Relaxed structures: I4/mmm In(101) on P-31c Ti6O(0001)

7 cells of In(101) on 3 of Ti6O(0001), with [12-1] along [1-100]; the film is strained by +0.9% and +0.3% in the plane and −0.8% along its normal. The learned potential PET-MAD placed the film on the substrate, for up to three pairs of terminations. DFT then relaxed up to 6 Å on each side of the interface, with the rest of the substrate held and the rest of the film rigid, and the same atoms of each slab alone.

The interface (In35O9Ti54), relaxed in r2SCAN+rVV10:
98
Lattice="0 8.8286 0 -7.6458 -4.4143 0 0 0 40.32" pbc="T T F"
O -5.102 -2.946 7.376
O -2.553 1.468 7.376
O -0.004 5.883 7.376
Ti -6.744 -2.95 8.381
Ti -4.281 -1.523 8.385
Ti -6.824 0.051 8.383
Ti -1.726 0.051 8.383
Ti -4.196 1.464 8.381
Ti -6.83 2.892 8.385
Ti -1.732 2.892 8.385
Ti -4.275 4.465 8.383
Ti -1.647 5.879 8.381
Ti -5.967 -1.474 10.608
Ti -3.391 -0.018 10.61
Ti -5.942 1.482 10.611
Ti -0.845 1.482 10.611
Ti -3.418 2.94 10.608
Ti -5.939 4.396 10.61
Ti -0.842 4.396 10.61
Ti -3.393 5.896 10.611
Ti -0.869 7.355 10.608
O -2.55 -1.471 11.824
O -5.098 2.943 11.824
O -0.001 2.943 11.824
Ti -6.811 -2.93 13.06
Ti -4.229 -1.465 13.06
Ti -6.8 -0.019 13.06
Ti -1.703 -0.019 13.06
Ti -4.262 1.484 13.06
Ti -6.778 2.949 13.06
Ti -1.681 2.949 13.06
Ti -4.251 4.395 13.06
Ti -1.714 5.899 13.06
Ti -5.923 -1.473 15.301
Ti -3.399 0.035 15.308
Ti -5.964 1.486 15.307
Ti -0.871 1.477 15.302
Ti -3.386 2.94 15.304
Ti -5.941 4.44 15.298
Ti -0.835 4.444 15.306
Ti -3.408 5.884 15.303
Ti -0.84 7.354 15.313
O -5.086 -2.934 16.529
O -2.554 1.494 16.538
O 0.001 5.895 16.543
Ti -6.784 -2.927 17.722
Ti -4.226 -1.496 17.778
Ti -6.782 0.032 17.774
Ti -1.721 0.047 17.77
Ti -4.228 1.497 17.79
Ti -6.832 2.936 17.789
Ti -1.709 2.967 17.768
Ti -4.274 4.433 17.774
Ti -1.677 5.887 17.787
Ti -5.932 -1.469 19.929
Ti -0.815 1.529 19.92
Ti -5.977 4.448 19.933
Ti -3.428 0.018 20
Ti -5.925 1.532 20.014
Ti -3.364 2.974 20.008
Ti -0.781 4.463 19.989
Ti -3.385 5.846 20
Ti -0.908 7.448 19.998
In -6.809 -2.89 22.375
In -2.786 -1.551 22.448
In -5.369 -0.09 22.44
In -2.34 1.353 22.399
In -5.046 3.3 22.424
In -7.604 1.825 22.464
In -2.288 4.33 22.477
In -5.448 -1.752 25.016
In -1.051 1.98 25.039
In -6.544 3.869 25.018
In -4.334 1.357 25.097
In -2.065 -1.112 25.244
In -3.395 4.679 25.184
In -0.047 4.999 25.17
In -7.237 -1.332 27.814
In -3.96 -0.701 27.814
In -0.684 -0.07 27.814
In -6.145 1.821 27.814
In -2.868 2.452 27.814
In -5.053 4.975 27.814
In -1.776 5.605 27.814
In -6.889 -3.248 30.417
In -5.797 -0.094 30.417
In -2.52 0.536 30.417
In -4.705 3.059 30.417
In -1.428 3.689 30.417
In -3.613 6.212 30.417
In -0.336 6.842 30.417
In -5.447 -1.996 33.109
In -7.632 0.527 33.109
In -4.355 1.158 33.109
In -1.078 1.788 33.109
In -6.54 3.68 33.109
In -3.263 4.311 33.109
In -2.171 7.464 33.109

The strained slab of I4/mmm In(101) alone (In35), relaxed in r2SCAN+rVV10:
35
Lattice="0 8.8286 0 -7.6458 -4.4143 0 0 0 24" pbc="T T F"
In -6.668 -2.728 6.703
In -5.576 0.425 6.704
In -2.3 1.051 6.704
In -4.48 3.577 6.704
In -1.207 4.206 6.704
In -3.392 6.731 6.704
In -0.111 7.361 6.704
In -5.343 -1.617 9.366
In -2.065 -0.987 9.366
In -7.528 0.905 9.366
In -4.25 1.536 9.366
In -0.974 2.165 9.366
In -6.433 4.058 9.366
In -3.157 4.689 9.367
In -7.243 -1.036 11.989
In -3.966 -0.406 11.989
In -0.689 0.225 11.989
In -6.15 2.117 11.989
In -2.874 2.748 11.989
In -5.058 5.27 11.989
In -1.781 5.901 11.989
In -6.895 -2.952 14.592
In -5.803 0.201 14.592
In -2.526 0.832 14.592
In -4.71 3.354 14.592
In -1.433 3.985 14.592
In -3.618 6.507 14.592
In -0.341 7.138 14.592
In -5.453 -1.7 17.283
In -2.176 -1.069 17.283
In -7.637 0.822 17.283
In -4.361 1.453 17.283
In -1.084 2.084 17.283
In -6.545 3.975 17.283
In -3.268 4.606 17.283

The interface (In35O9Ti54), relaxed in r2SCAN+rVV10:
98
Lattice="0 8.8286 0 -7.6458 -4.4143 0 0 0 38.4" pbc="T T F"
Ti -6.81 -2.951 6.692
Ti -4.245 -1.471 6.693
Ti -6.797 -0.018 6.692
Ti -1.699 -0.018 6.692
Ti -4.261 1.463 6.692
Ti -6.794 2.943 6.693
Ti -1.696 2.943 6.693
Ti -4.248 4.397 6.692
Ti -1.713 5.878 6.692
Ti -5.939 -1.493 8.887
Ti -3.389 0.014 8.886
Ti -5.971 1.467 8.884
Ti -0.874 1.467 8.884
Ti -3.39 2.921 8.887
Ti -5.937 4.428 8.886
Ti -0.84 4.428 8.886
Ti -3.422 5.881 8.884
Ti -0.842 7.336 8.887
O -5.098 -2.943 10.096
O -2.55 1.472 10.096
O -0.001 5.886 10.096
Ti -6.778 -2.949 11.33
Ti -4.262 -1.484 11.33
Ti -6.8 0.019 11.33
Ti -1.703 0.019 11.33
Ti -4.229 1.465 11.33
Ti -6.811 2.93 11.33
Ti -1.714 2.93 11.33
Ti -4.251 4.433 11.33
Ti -1.681 5.879 11.33
Ti -5.965 -1.465 13.576
Ti -3.395 -0.019 13.576
Ti -5.932 1.484 13.576
Ti -0.835 1.484 13.576
Ti -3.417 2.949 13.576
Ti -5.943 4.395 13.576
Ti -0.846 4.395 13.576
Ti -3.383 5.899 13.576
Ti -0.868 7.364 13.576
O -7.643 -1.473 14.809
O -2.55 -1.472 14.808
O -5.095 2.943 14.81
Ti -6.802 -2.933 16.046
Ti -4.229 -1.474 16.049
Ti -6.802 -0.02 16.049
Ti -6.775 2.933 16.046
Ti -1.672 2.921 16.045
Ti -4.25 4.396 16.047
Ti -1.704 5.901 16.04
Ti -1.714 -0.024 16.054
Ti -4.25 1.496 16.053
Ti -5.929 -1.517 18.277
Ti -3.389 0.058 18.296
Ti -0.892 1.449 18.281
Ti -5.988 1.46 18.284
Ti -3.346 2.918 18.285
Ti -5.904 4.442 18.276
Ti -0.834 4.453 18.272
Ti -3.434 5.91 18.262
Ti -0.818 7.313 18.279
O -7.644 1.466 19.242
O -5.088 5.883 19.24
O -2.538 1.475 19.258
In -2.545 -1.41 20.838
In -5.014 2.896 20.846
In -0.062 2.897 20.814
In -5.139 -0.033 20.917
In -7.598 4.362 20.884
In -2.535 4.472 20.856
In -5.085 -2.936 22.165
In -0.066 5.834 22.502
In -4.252 2.079 23.731
In -1.084 2.497 23.7
In -2.333 -0.454 23.78
In -6.693 4.029 23.918
In -5.839 -0.677 24.076
In -2.809 5.225 24.059
In -6.846 -2.091 26.593
In -3.569 -1.461 26.593
In -5.754 1.062 26.593
In -2.477 1.692 26.593
In -4.662 4.215 26.593
In -1.385 4.845 26.593
In -0.292 7.998 26.593
In -5.013 -2.748 29.196
In -7.198 -0.226 29.196
In -3.921 0.405 29.196
In -0.644 1.035 29.196
In -6.105 2.927 29.196
In -2.828 3.558 29.196
In -1.736 6.711 29.196
In -5.376 -0.873 31.887
In -2.099 -0.243 31.887
In -7.561 1.649 31.887
In -4.284 2.28 31.887
In -1.007 2.91 31.887
In -6.469 4.802 31.887
In -3.192 5.433 31.887
